Relaxed surfaces of ZrNb2C2 (R-3m)

Miller indices refer to the conventional cell with roughly a = 3.2 Å, c = 22.8 Å. A slab's termination, or an adsorbate's site, needn't be the most stable one. Unless it was free, the lattice is the bulk crystal's, which may come from another functional.

A (01-15) slab (8 C, 8 Nb and 4 Zr atoms), relaxed in r2SCAN:
20
Lattice="3.2106 0 0 1.6053 8.9706 0 0 0 22.6326" pbc="T T F"
C 3.209 4.994 7.638
C 3.21 1.526 7.734
Nb 1.603 6.372 7.711
Zr 1.604 3.262 7.767
Nb 1.605 0.136 8.065
Nb 3.208 4.969 9.928
C 1.604 3.498 10.045
C 1.605 0.095 10.179
Zr 3.21 1.818 10.15
Nb 1.607 7.563 10.371
Nb 1.604 3.55 12.261
Zr 1.606 0.324 12.482
C 3.21 2.047 12.454
C 1.606 7.614 12.588
Nb 3.213 6.144 12.705
Nb 3.211 2.006 14.567
C 1.606 0.616 14.898
Nb 1.607 4.741 14.922
Zr 1.607 7.85 14.865
C 3.212 6.119 14.995

A (01-15) slab with O added as an adsorbate (16 C, 16 Nb, 1 O and 8 Zr atoms), relaxed in r2SCAN with the first 20 atoms held:
41
Lattice="6.4211 0 0 1.6053 8.9706 0 0 0 22.6326" pbc="T T F"
C 3.209 4.994 6.388
C 6.419 4.994 6.388
C 3.21 1.526 6.484
C 6.42 1.526 6.484
Zr 1.604 3.262 6.517
Zr 4.815 3.262 6.517
Nb 1.603 6.372 6.461
Nb 4.814 6.372 6.461
Nb 1.605 0.136 6.815
Nb 4.815 0.136 6.815
Nb 3.208 4.969 8.678
Nb 6.419 4.969 8.678
C 1.604 3.498 8.795
C 4.815 3.498 8.795
C 1.605 0.095 8.929
C 4.816 0.095 8.929
Zr 3.21 1.818 8.9
Zr 6.421 1.818 8.9
Nb 1.607 7.563 9.121
Nb 4.817 7.563 9.121
Nb 1.597 3.557 11.022
Nb 4.818 3.553 11.022
Zr 1.603 0.33 11.225
Zr 4.82 0.328 11.227
C 3.212 2.048 11.203
C 6.421 2.04 11.205
C 1.612 7.617 11.342
C 4.811 7.613 11.341
Nb 3.214 6.135 11.47
Nb 6.427 6.14 11.459
Nb 3.213 1.999 13.286
Nb 6.423 2.034 13.365
C 1.604 0.628 13.611
C 4.821 0.627 13.624
Zr 4.807 7.848 13.607
Zr 1.617 7.855 13.608
Nb 1.564 4.748 13.729
Nb 4.862 4.751 13.73
C 6.42 6.225 13.667
C 3.213 6.156 13.784
O 6.416 3.616 14.596

A (01-15) slab with O added as an adsorbate (16 C, 16 Nb, 1 O and 8 Zr atoms), relaxed in r2SCAN with the first 20 atoms held:
41
Lattice="6.4211 0 0 1.6053 8.9706 0 0 0 22.6326" pbc="T T F"
C 3.209 4.994 6.388
C 6.419 4.994 6.388
C 3.21 1.526 6.484
C 6.42 1.526 6.484
Zr 1.604 3.262 6.517
Zr 4.815 3.262 6.517
Nb 1.603 6.372 6.461
Nb 4.814 6.372 6.461
Nb 1.605 0.136 6.815
Nb 4.815 0.136 6.815
Nb 3.208 4.969 8.678
Nb 6.419 4.969 8.678
C 1.604 3.498 8.795
C 4.815 3.498 8.795
C 1.605 0.095 8.929
C 4.816 0.095 8.929
Zr 3.21 1.818 8.9
Zr 6.421 1.818 8.9
Nb 1.607 7.563 9.121
Nb 4.817 7.563 9.121
Nb 1.6 3.536 11.021
Nb 4.811 3.524 11.02
Zr 1.605 0.317 11.226
Zr 4.818 0.33 11.245
C 3.208 2.038 11.235
C 6.423 2.034 11.236
C 1.606 7.608 11.329
C 4.818 7.62 11.327
Nb 3.221 6.135 11.421
Nb 6.422 6.144 11.425
Nb 3.146 1.984 13.379
Nb 6.48 1.974 13.381
C 1.611 0.48 13.571
C 4.814 0.602 13.642
Nb 4.818 4.781 13.571
Zr 1.601 7.824 13.59
Zr 4.824 7.849 13.601
Nb 1.61 4.71 13.693
C 3.209 6.119 13.724
C 6.432 6.106 13.729
O 1.596 3.005 14.585

A (01-15) slab (16 C, 16 Nb and 8 Zr atoms), relaxed in HSE06+D4 with the first 20 atoms held:
40
Lattice="6.4211 0 0 1.6053 8.9706 0 0 0 22.6326" pbc="T T F"
C 3.209 4.994 6.388
C 6.419 4.994 6.388
C 3.21 1.526 6.484
C 6.42 1.526 6.484
Zr 1.604 3.262 6.517
Zr 4.815 3.262 6.517
Nb 1.603 6.372 6.461
Nb 4.814 6.372 6.461
Nb 1.605 0.136 6.815
Nb 4.815 0.136 6.815
Nb 3.208 4.969 8.678
Nb 6.419 4.969 8.678
C 1.604 3.498 8.795
C 4.815 3.498 8.795
C 1.605 0.095 8.929
C 4.816 0.095 8.929
Zr 3.21 1.818 8.9
Zr 6.421 1.818 8.9
Nb 1.607 7.563 9.121
Nb 4.817 7.563 9.121
Nb 1.603 3.553 10.981
Nb 4.814 3.553 10.981
Zr 1.606 0.328 11.202
Zr 4.817 0.328 11.202
C 3.211 2.051 11.17
C 6.422 2.051 11.17
C 1.608 7.625 11.303
C 4.818 7.625 11.303
Nb 3.215 6.162 11.415
Nb 6.425 6.162 11.415
Nb 3.213 2.007 13.262
Nb 6.423 2.007 13.262
C 1.608 0.623 13.596
C 4.819 0.623 13.596
Nb 1.61 4.759 13.599
Nb 4.82 4.759 13.599
Zr 1.609 7.86 13.558
Zr 4.819 7.86 13.558
C 3.211 6.128 13.687
C 6.422 6.128 13.687

A (01-15) slab with O added as an adsorbate (16 C, 16 Nb, 1 O and 8 Zr atoms), relaxed in HSE06+D4 with the first 20 atoms held:
41
Lattice="6.4211 0 0 1.6053 8.9706 0 0 0 22.6326" pbc="T T F"
C 3.209 4.994 6.388
C 6.419 4.994 6.388
C 3.21 1.526 6.484
C 6.42 1.526 6.484
Zr 1.604 3.262 6.517
Zr 4.815 3.262 6.517
Nb 1.603 6.372 6.461
Nb 4.814 6.372 6.461
Nb 1.605 0.136 6.815
Nb 4.815 0.136 6.815
Nb 3.208 4.969 8.678
Nb 6.419 4.969 8.678
C 1.604 3.498 8.795
C 4.815 3.498 8.795
C 1.605 0.095 8.929
C 4.816 0.095 8.929
Zr 3.21 1.818 8.9
Zr 6.421 1.818 8.9
Nb 1.607 7.563 9.121
Nb 4.817 7.563 9.121
Nb 1.601 3.56 10.99
Nb 4.817 3.555 10.99
Zr 1.603 0.332 11.194
Zr 4.82 0.33 11.196
C 3.212 2.049 11.175
C 6.421 2.046 11.176
C 1.612 7.626 11.309
C 4.811 7.623 11.308
Nb 3.21 6.146 11.432
Nb 6.427 6.15 11.418
Nb 3.213 1.995 13.238
Nb 6.424 2.04 13.311
Zr 4.807 7.854 13.548
C 1.603 0.632 13.557
C 4.82 0.631 13.572
C 6.419 6.235 13.612
Zr 1.618 7.863 13.551
Nb 1.558 4.763 13.659
Nb 4.867 4.768 13.66
C 3.213 6.159 13.722
O 6.411 3.635 14.509
